Relaxed structures: Pm-3n Nb3Te(110) on C2/c SrAl4O7(001)

3 cells of Nb3Te(110) on 2 of SrAl4O7(001), with [1-11] along [010]; the film is strained by +1.1% and −1.0% in the plane and +0.2% along its normal. The learned potential PET-MAD placed the film on the substrate, for up to three pairs of terminations. DFT then relaxed up to 6 Å on each side of the interface, with the rest of the substrate held and the rest of the film rigid, and the same atoms of each slab alone.

The interface (56 Al, 72 Nb, 98 O, 14 Sr and 24 Te atoms), relaxed in r2SCAN+rVV10:
264
Lattice="-5.1318 7.4076 0 -10.6926 -7.4076 0 0 0 48" pbc="T T F"
O -10.312 3.321 7.398
O -2.399 3.321 7.398
O -10.161 -6.094 7.557
O -7.38 1.314 7.557
O -14.143 -1.372 7.914
O -6.231 -1.372 7.914
O -9.19 -0.675 7.992
O -1.278 -0.675 7.992
Al -15.4 -0.3 8.2
Al -7.488 -0.3 8.2
Sr -10.671 1.319 8.167
Sr -2.759 1.319 8.167
Al -9.097 -5.103 8.354
Al -13.264 -2.75 8.415
Al -5.352 -2.75 8.415
Al -6.316 2.304 8.354
O -9.17 -3.479 8.763
Al -9.922 -1.957 8.815
O -6.39 3.929 8.763
Al -7.141 5.45 8.815
O -11.653 -2.025 9.048
O -3.741 -2.025 9.048
O -13.058 1.572 9.399
O -5.146 1.572 9.399
O -5.875 -3.346 10.053
O -15.261 -0.106 10.095
O -7.349 -0.106 10.095
O -3.095 4.062 10.053
O -9.68 1.507 10.499
O -1.768 1.507 10.499
O -9.772 -1.424 10.651
Al -13.706 0.538 10.686
Al -5.794 0.539 10.686
O -6.992 5.983 10.651
Al -11.573 -1.785 10.815
Al -3.66 -1.785 10.815
Sr -8.083 -3.609 11.005
Al -8.849 0.094 10.999
Al -0.937 0.094 10.999
Sr -5.303 3.799 11.005
Al -10.187 3.017 11.167
Al -2.275 3.017 11.167
O -12.531 -0.51 11.404
O -4.619 -0.509 11.404
O -11.681 -3.277 11.773
O -8.9 4.131 11.773
O -8.967 -5.774 12.019
O -6.186 1.633 12.019
O -11.263 2.734 12.524
O -3.351 2.734 12.524
O -8.483 0.217 12.787
O -0.571 0.217 12.787
O -7.747 -2.526 13.172
O -4.966 4.882 13.172
Al -10.048 -6.008 13.365
Al -7.268 1.4 13.365
Al -11.4 -3.07 13.526
Al -8.62 4.337 13.526
O -10.554 -1.552 13.603
O -2.642 -1.552 13.603
Sr -12.014 0.555 13.603
Sr -4.102 0.555 13.603
Al -8.835 -1.294 13.681
Al -6.055 6.114 13.681
Al -6.561 -3.591 13.841
Al -3.78 3.816 13.841
O -10.629 -4.523 14.035
O -7.848 2.885 14.035
O -12.939 -2.869 14.42
O -5.026 -2.869 14.42
O -14.318 0.618 14.683
O -6.405 0.618 14.683
O -7.16 -4.534 15.183
O -4.38 2.873 15.183
O -8.539 -1.047 15.446
O -5.759 6.361 15.446
O -10.849 0.606 15.831
O -2.937 0.606 15.831
Al -14.917 -0.325 16.024
Al -7.005 -0.325 16.024
Al -12.642 -2.623 16.185
Al -4.73 -2.623 16.185
Sr -9.464 -4.471 16.262
O -10.924 -2.364 16.262
Al -10.078 -0.846 16.34
Al -2.165 -0.846 16.34
Sr -6.684 2.936 16.262
O -8.143 5.043 16.262
Al -11.43 2.091 16.5
Al -3.517 2.091 16.5
O -13.731 -1.391 16.694
O -5.819 -1.391 16.694
O -10.214 3.274 17.079
O -2.302 3.274 17.079
O -10.215 -6.651 17.342
O -7.434 0.757 17.342
O -12.523 1.861 17.841
O -4.611 1.861 17.841
O -9.743 -0.655 18.105
O -1.831 -0.655 18.105
O -9.007 -3.399 18.489
O -6.226 4.009 18.489
Al -8.528 0.527 18.683
Al -0.615 0.527 18.683
Al -12.66 -3.943 18.843
Al -9.88 3.464 18.843
O -11.814 -2.425 18.921
O -3.902 -2.425 18.921
Sr -13.274 -0.318 18.921
Sr -5.361 -0.318 18.921
Al -10.095 -2.166 18.998
Al -7.315 5.241 18.998
Al -7.82 -4.464 19.159
Al -5.04 2.943 19.159
O -11.889 -5.395 19.352
O -9.108 2.012 19.352
O -6.286 -3.742 19.737
O -3.506 3.665 19.737
O -7.676 -0.231 20.021
O -15.63 -0.216 20.083
O -8.361 -5.404 20.54
O -5.7 2.038 20.496
O -7.014 5.501 20.749
O -9.796 -1.891 20.766
O -4.226 -0.203 21.028
O -12.166 -0.332 21.244
Al -8.264 -1.179 21.363
Al -5.472 6.135 21.397
Al -5.978 -3.555 21.468
Al -3.493 -1.691 21.506
Al -3.143 3.893 21.477
O -9.419 4.182 21.492
Sr -8.013 2.083 21.62
Sr -10.79 -5.477 21.728
O -12.111 -3.267 21.672
Al -11.277 -1.722 21.739
Al -12.577 1.24 21.84
Al -4.824 1.238 21.794
O -7.078 -2.311 21.926
O -4.145 5.186 21.956
O -11.211 2.296 22.354
O -3.612 2.433 22.352
O -8.686 -0.146 22.733
O -0.647 -0.442 22.929
O -5.957 0.966 23.133
O -3.249 -1.395 23.201
O -13.681 1.139 23.215
O -10.903 -1.528 23.523
O -7.252 3.386 23.735
O -10.263 -4.282 23.922
Al -2.038 -0.4 24.042
Sr -6.518 -1.467 24.093
Sr -14.275 -1.119 24.055
Al -3.207 2.602 24.134
Al -9.639 -0.349 24.213
Al -10.928 2.61 24.191
Al -8.724 -4.91 24.323
O -13.07 -3.265 24.323
Al -11.364 -3.044 24.331
O -2.172 1.26 24.289
Al -6.157 2.225 24.341
Al -8.304 4.626 24.346
O -9.891 3.983 24.389
O -7.318 -3.97 24.471
O -10.469 1.056 24.873
O -4.68 2.641 25.027
O -8.51 -1.031 25.414
O -2.428 -1.529 25.451
Te -13.304 1.566 26.838
Te -7.788 1.776 26.825
Te -10.862 -2.326 26.892
Te -5.03 5.238 26.941
Te -5.376 -2 27.033
Te -2.556 1.649 27.111
Nb -8.203 -1.297 27.457
Nb -2.607 -1.375 27.606
Nb -10.581 0.881 27.649
Nb -5.206 0.878 27.795
Nb -10.681 -6.683 27.907
Nb -13.247 -1.172 27.934
Nb -6.706 -3.943 28.733
Nb -9.178 3.492 28.74
Nb -9.321 -3.924 28.783
Nb -6.544 3.501 28.777
Nb -11.958 -3.962 28.892
Nb -3.906 3.461 28.893
Nb -10.56 -1.075 29.522
Nb -7.896 0.651 29.493
Nb -5.316 -1.088 29.637
Nb -2.656 0.602 29.691
Nb -13.196 0.689 29.652
Nb -5.22 6.271 29.657
Te -7.969 -2.043 30.51
Te -10.516 1.595 30.52
Te -10.679 -5.799 30.609
Te -13.23 -2.057 30.594
Te -5.281 1.619 30.591
Te -7.853 5.308 30.58
Nb -8.002 -4.862 31.506
Nb -10.594 -2.977 31.488
Nb -5.37 -3.015 31.492
Nb -7.911 2.505 31.472
Nb -2.627 2.533 31.521
Nb -5.188 4.407 31.524
Nb -14.531 -0.232 32.427
Nb -11.893 -0.231 32.418
Nb -9.256 -0.232 32.427
Nb -6.618 -0.231 32.418
Nb -3.981 -0.232 32.427
Nb -1.343 -0.231 32.418
Nb -10.667 -4.862 33.353
Nb -13.262 -3.008 33.352
Nb -7.987 -3.008 33.352
Nb -10.524 2.545 33.353
Nb -5.25 2.545 33.353
Nb -7.844 4.4 33.352
Te -10.61 -2.083 34.283
Te -5.335 -2.083 34.283
Te -13.176 1.621 34.283
Te -7.901 1.621 34.283
Te -2.627 1.621 34.283
Te -5.192 5.324 34.283
Nb -10.696 -6.712 35.215
Nb -13.233 -1.158 35.214
Nb -7.959 -1.158 35.214
Nb -2.684 -1.159 35.214
Nb -10.553 0.696 35.215
Nb -5.278 0.696 35.215
Nb -11.963 -3.935 36.126
Nb -9.326 -3.934 36.141
Nb -6.688 -3.935 36.126
Nb -9.183 3.473 36.141
Nb -6.545 3.472 36.126
Nb -3.908 3.473 36.141
Nb -10.596 -1.175 37.094
Nb -5.321 -1.175 37.094
Nb -13.186 0.713 37.094
Nb -7.911 0.713 37.094
Nb -2.636 0.713 37.094
Nb -5.178 6.232 37.094
Te -10.679 -5.78 37.929
Te -13.244 -2.087 37.929
Te -7.969 -2.087 37.929
Te -10.536 1.627 37.929
Te -5.261 1.627 37.929
Te -7.826 5.32 37.929
Nb -8.028 -4.801 39.054
Nb -10.624 -3.067 39.058
Nb -5.35 -3.067 39.058
Nb -7.885 2.607 39.054
Nb -2.611 2.607 39.054
Nb -5.207 4.34 39.058
Nb -14.534 -0.235 39.718
Nb -11.892 -0.226 39.714
Nb -9.259 -0.235 39.718
Nb -6.617 -0.226 39.714
Nb -3.984 -0.235 39.718
Nb -1.343 -0.226 39.714
Nb -10.681 -5.005 40.636
Nb -13.26 -2.866 40.634
Nb -7.985 -2.866 40.634
Nb -10.538 2.403 40.636
Nb -5.263 2.403 40.636
Nb -7.842 4.542 40.634

The strained slab of Pm-3n Nb3Te(110) alone (72 Nb and 24 Te atoms), relaxed in r2SCAN+rVV10:
96
Lattice="-5.1318 7.4076 0 -10.6926 -7.4076 0 0 0 26.88" pbc="T T F"
Te -10.583 -2.141 6.552
Te -5.309 -2.141 6.552
Te -13.148 1.614 6.551
Te -7.873 1.614 6.551
Te -2.598 1.614 6.551
Te -5.165 5.267 6.552
Nb -10.656 -6.652 7.523
Nb -13.218 -1.283 7.523
Nb -7.943 -1.283 7.523
Nb -2.669 -1.283 7.523
Nb -10.513 0.755 7.523
Nb -5.238 0.755 7.523
Nb -11.937 -3.968 8.47
Nb -9.3 -3.967 8.49
Nb -6.662 -3.968 8.47
Nb -9.157 3.44 8.49
Nb -6.519 3.44 8.47
Nb -3.882 3.44 8.49
Nb -10.566 -1.15 9.298
Nb -5.291 -1.15 9.298
Nb -13.165 0.622 9.298
Nb -7.89 0.622 9.298
Nb -2.616 0.622 9.298
Nb -5.148 6.258 9.298
Te -10.657 -5.832 10.262
Te -13.217 -2.104 10.262
Te -7.942 -2.104 10.262
Te -10.514 1.576 10.262
Te -5.239 1.576 10.262
Te -7.799 5.304 10.262
Nb -8.007 -4.901 11.186
Nb -10.592 -3.035 11.186
Nb -5.317 -3.035 11.186
Nb -7.864 2.506 11.186
Nb -2.59 2.506 11.186
Nb -5.174 4.372 11.186
Nb -14.503 -0.265 12.117
Nb -11.866 -0.265 12.108
Nb -9.228 -0.265 12.117
Nb -6.591 -0.265 12.108
Nb -3.954 -0.265 12.117
Nb -1.316 -0.265 12.108
Nb -10.64 -4.896 13.042
Nb -13.234 -3.041 13.042
Nb -7.96 -3.041 13.042
Nb -10.497 2.512 13.042
Nb -5.222 2.512 13.042
Nb -7.816 4.366 13.042
Te -10.583 -2.117 13.973
Te -5.308 -2.117 13.973
Te -13.149 1.587 13.973
Te -7.874 1.587 13.973
Te -2.599 1.587 13.973
Te -5.165 5.291 13.973
Nb -10.668 -6.745 14.904
Nb -13.206 -1.192 14.904
Nb -7.931 -1.192 14.904
Nb -2.656 -1.192 14.904
Nb -10.525 0.662 14.904
Nb -5.251 0.662 14.904
Nb -11.936 -3.969 15.816
Nb -9.299 -3.968 15.83
Nb -6.661 -3.969 15.816
Nb -9.156 3.44 15.83
Nb -6.518 3.439 15.816
Nb -3.881 3.44 15.83
Nb -10.568 -1.209 16.784
Nb -5.294 -1.209 16.784
Nb -13.158 0.68 16.784
Nb -7.883 0.68 16.784
Nb -2.609 0.68 16.784
Nb -5.151 6.199 16.784
Te -10.652 -5.814 17.618
Te -13.216 -2.12 17.618
Te -7.942 -2.12 17.618
Te -10.509 1.594 17.618
Te -5.234 1.594 17.618
Te -7.799 5.287 17.618
Nb -8.001 -4.834 18.744
Nb -10.597 -3.101 18.748
Nb -5.322 -3.101 18.748
Nb -7.858 2.574 18.744
Nb -2.583 2.574 18.744
Nb -5.179 4.307 18.748
Nb -14.506 -0.268 19.408
Nb -11.865 -0.259 19.403
Nb -9.231 -0.268 19.408
Nb -6.59 -0.259 19.403
Nb -3.957 -0.268 19.408
Nb -1.315 -0.259 19.403
Nb -10.654 -5.038 20.326
Nb -13.232 -2.899 20.323
Nb -7.957 -2.899 20.323
Nb -10.511 2.37 20.326
Nb -5.236 2.37 20.326
Nb -7.814 4.508 20.323
